Relaxed surfaces of MgCu4Sn (F-43m)

Miller indices refer to the conventional cell with roughly a = 7.0 Å. A slab's termination, or an adsorbate's site, needn't be the most stable one. Unless it was free, the lattice is the bulk crystal's, which may come from another functional.

A (111) slab (8 Cu, 2 Mg and 2 Sn atoms), relaxed in RPBE with the first 6 atoms held:
12
Lattice="5.0664 0 0 -2.5332 4.3876 0 0 0 21.04" pbc="T T F"
Cu -1.261 2.197 9.743
Cu 1.261 2.197 9.743
Cu 0 4.382 9.743
Sn 0 0 11.297
Cu 2.533 1.463 11.82
Mg 0 2.925 12.331
Sn 2.533 1.463 7.261
Cu 0 2.925 7.643
Mg 0 0 8.149
Cu 1.262 0.728 13.799
Cu 3.805 0.728 13.799
Cu 2.533 2.931 13.799

A (111) slab (8 Cu, 2 Mg and 2 Sn atoms), relaxed in RPBE with the first 6 atoms held:
12
Lattice="5.0664 0 0 -2.5332 4.3876 0 0 0 21.04" pbc="T T F"
Sn 2.533 1.463 6.011
Cu 0 2.925 6.393
Mg 0 0 6.899
Cu -1.261 2.197 8.493
Cu 1.261 2.197 8.493
Cu 0 4.382 8.493
Sn 0 0 9.984
Cu 2.533 1.463 10.556
Mg 0 2.925 11.189
Cu 1.261 0.728 12.536
Cu 3.806 0.728 12.536
Cu 2.533 2.932 12.536

A (111) slab with H added as an adsorbate (8 Cu, 1 H, 2 Mg and 2 Sn atoms), relaxed in RPBE with the first 6 atoms held:
13
Lattice="5.0664 0 0 -2.5332 4.3876 0 0 0 21.04" pbc="T T F"
Sn 2.533 1.463 6.011
Cu 0 2.925 6.393
Mg 0 0 6.899
Cu -1.261 2.197 8.493
Cu 1.261 2.197 8.493
Cu 0 4.382 8.493
Sn 0 0 9.964
Cu 2.533 1.463 10.642
Mg 0 2.925 11.18
Cu 1.26 0.728 12.632
Cu 3.806 0.728 12.632
Cu 2.533 2.932 12.631
H 2.533 4.386 13.589

A (111) slab with H added as an adsorbate (8 Cu, 1 H, 2 Mg and 2 Sn atoms), relaxed in RPBE with the first 6 atoms held:
13
Lattice="5.0664 0 0 -2.5332 4.3876 0 0 0 21.04" pbc="T T F"
Sn 2.533 1.463 6.011
Cu 0 2.925 6.393
Mg 0 0 6.899
Cu -1.261 2.197 8.493
Cu 1.261 2.197 8.493
Cu 0 4.382 8.493
Sn 2.532 4.387 10.079
Cu 2.534 1.463 10.527
Mg -0.001 2.925 11.262
Cu 1.248 0.721 12.61
Cu 3.813 0.721 12.615
Cu 2.531 2.941 12.615
H 2.528 1.46 13.495
